Relaxed structures: I41/amd Sn(110) on Fm-3m Ir(111)

6 cells of Sn(110) on 12 of Ir(111), with [1-10] along [01-1]; the film is strained by −1.5% and −1.8% in the plane and +1.4% along its normal. The learned potential PET-MAD placed the film on the substrate, for up to three pairs of terminations. DFT then relaxed up to 6 Å on each side of the interface, with the rest of the substrate held and the rest of the film rigid, and the same atoms of each slab alone.

The interface (Ir72Sn36), relaxed in r2SCAN+rVV10:
108
Lattice="-4.0651 -7.0409 0 8.1302 -4.694 0 0 0 38.4" pbc="T T F"
Ir 2.714 -10.954 7.31
Ir -1.351 -8.607 7.31
Ir 1.359 -8.607 7.31
Ir 4.069 -8.607 7.31
Ir -2.706 -6.26 7.31
Ir 0.004 -6.26 7.31
Ir 2.714 -6.26 7.31
Ir 5.424 -6.26 7.31
Ir -1.351 -3.913 7.31
Ir 1.359 -3.913 7.31
Ir 4.069 -3.913 7.31
Ir 0.004 -1.566 7.31
Ir 4.068 -10.171 9.475
Ir 0.003 -7.825 9.475
Ir 2.713 -7.825 9.475
Ir 5.423 -7.825 9.475
Ir -1.352 -5.478 9.475
Ir 1.358 -5.478 9.475
Ir 4.068 -5.478 9.475
Ir 6.778 -5.478 9.475
Ir 0.003 -3.131 9.475
Ir 2.713 -3.131 9.475
Ir 5.423 -3.131 9.475
Ir 1.358 -0.784 9.475
Ir 2.71 -9.388 11.676
Ir -1.355 -7.041 11.676
Ir 1.355 -7.041 11.676
Ir 4.065 -7.041 11.676
Ir -2.71 -4.694 11.676
Ir 0 -4.694 11.676
Ir 2.71 -4.694 11.676
Ir 5.42 -4.694 11.676
Ir -1.355 -2.347 11.676
Ir 1.355 -2.347 11.676
Ir 4.065 -2.347 11.676
Ir 0 0 11.676
Ir -1.358 -8.598 13.89
Ir 1.357 -8.605 13.898
Ir 4.069 -8.604 13.909
Ir -2.71 -6.254 13.885
Ir 0.001 -6.261 13.903
Ir 2.709 -6.261 13.883
Ir 5.415 -6.258 13.891
Ir -1.354 -3.912 13.9
Ir 1.356 -3.912 13.896
Ir 4.068 -3.908 13.893
Ir 6.778 -3.913 13.894
Ir 0.002 -1.569 13.895
Ir 1.362 -10.168 16.092
Ir 4.072 -10.171 16.096
Ir -2.711 -7.812 16.095
Ir 0.003 -7.825 16.104
Ir 2.705 -7.809 16.105
Ir 5.425 -7.821 16.113
Ir -1.366 -5.476 16.105
Ir 1.36 -5.482 16.091
Ir 4.061 -5.472 16.088
Ir 6.769 -5.488 16.085
Ir 0 -3.138 16.098
Ir 2.715 -3.111 16.086
Ir 2.74 -9.366 18.255
Ir -1.357 -7.04 18.337
Ir 4.059 -7.032 18.332
Ir 0.001 -4.734 18.259
Ir 2.718 -4.667 18.263
Ir 5.437 -4.712 18.274
Ir 4.077 -2.39 18.322
Ir -1.317 -2.334 18.34
Ir 1.376 -2.35 18.274
Ir -0.015 -0.026 18.276
Ir 1.365 -7.048 18.367
Ir -2.702 -4.701 18.371
Sn 1.847 -10.381 20.496
Sn -2.93 -6.374 20.546
Sn 2.747 -5.954 20.529
Sn 0.376 -3.446 20.503
Sn -0.217 -8.024 20.55
Sn 5.429 -7.668 20.554
Sn 7.29 -5.766 22.701
Sn -1.344 -5.289 22.849
Sn 4.439 -4.345 22.808
Sn 2.015 -2.51 22.76
Sn 3.77 -8.63 22.854
Sn 1.221 -6.96 22.922
Sn 3.636 -10.784 24.864
Sn 0.9 -9.225 24.877
Sn -1.802 -7.496 24.867
Sn 4.217 -6.435 24.874
Sn 1.497 -4.67 24.867
Sn -1.223 -3.12 24.852
Sn 5.264 -9.299 26.92
Sn 2.554 -7.734 26.92
Sn -0.156 -6.169 26.92
Sn 5.942 -4.996 26.92
Sn 3.232 -3.431 26.92
Sn 0.521 -1.867 26.92
Sn 2.215 -9.884 29.076
Sn -0.495 -8.319 29.076
Sn 5.603 -7.146 29.076
Sn -3.205 -6.754 29.076
Sn 2.893 -5.581 29.076
Sn 0.183 -4.016 29.076
Sn 3.909 -8.515 31.102
Sn 1.199 -6.951 31.102
Sn 7.297 -5.777 31.102
Sn -1.511 -5.386 31.102
Sn 4.587 -4.213 31.102
Sn 1.877 -2.648 31.102

The strained slab of I41/amd Sn(110) alone (Sn36), relaxed in r2SCAN+rVV10:
36
Lattice="-4.0651 -7.0409 0 8.1302 -4.694 0 0 0 24" pbc="T T F"
Sn 4.547 -10.783 6.789
Sn 1.838 -9.216 6.787
Sn -0.872 -7.652 6.788
Sn 5.226 -6.479 6.788
Sn 2.516 -4.912 6.787
Sn -0.196 -3.35 6.789
Sn 4.105 -8.355 8.786
Sn 1.396 -6.789 8.783
Sn 7.493 -5.618 8.787
Sn -1.315 -5.226 8.786
Sn 4.784 -4.052 8.784
Sn 2.073 -2.487 8.785
Sn 3.15 -10.283 10.973
Sn 0.441 -8.718 10.973
Sn -2.269 -7.154 10.973
Sn 3.829 -5.98 10.973
Sn 1.119 -4.416 10.973
Sn -1.591 -2.851 10.973
Sn 5.252 -9.288 13.018
Sn 2.542 -7.724 13.018
Sn -0.168 -6.159 13.018
Sn 5.93 -4.986 13.018
Sn 3.219 -3.421 13.018
Sn 0.509 -1.856 13.018
Sn 2.203 -9.873 15.175
Sn -0.507 -8.309 15.175
Sn 5.59 -7.135 15.175
Sn -3.217 -6.744 15.175
Sn 2.88 -5.571 15.175
Sn 0.17 -4.006 15.175
Sn 3.897 -8.505 17.2
Sn 1.187 -6.94 17.2
Sn 7.285 -5.767 17.2
Sn -1.523 -5.376 17.2
Sn 4.575 -4.202 17.2
Sn 1.865 -2.638 17.2
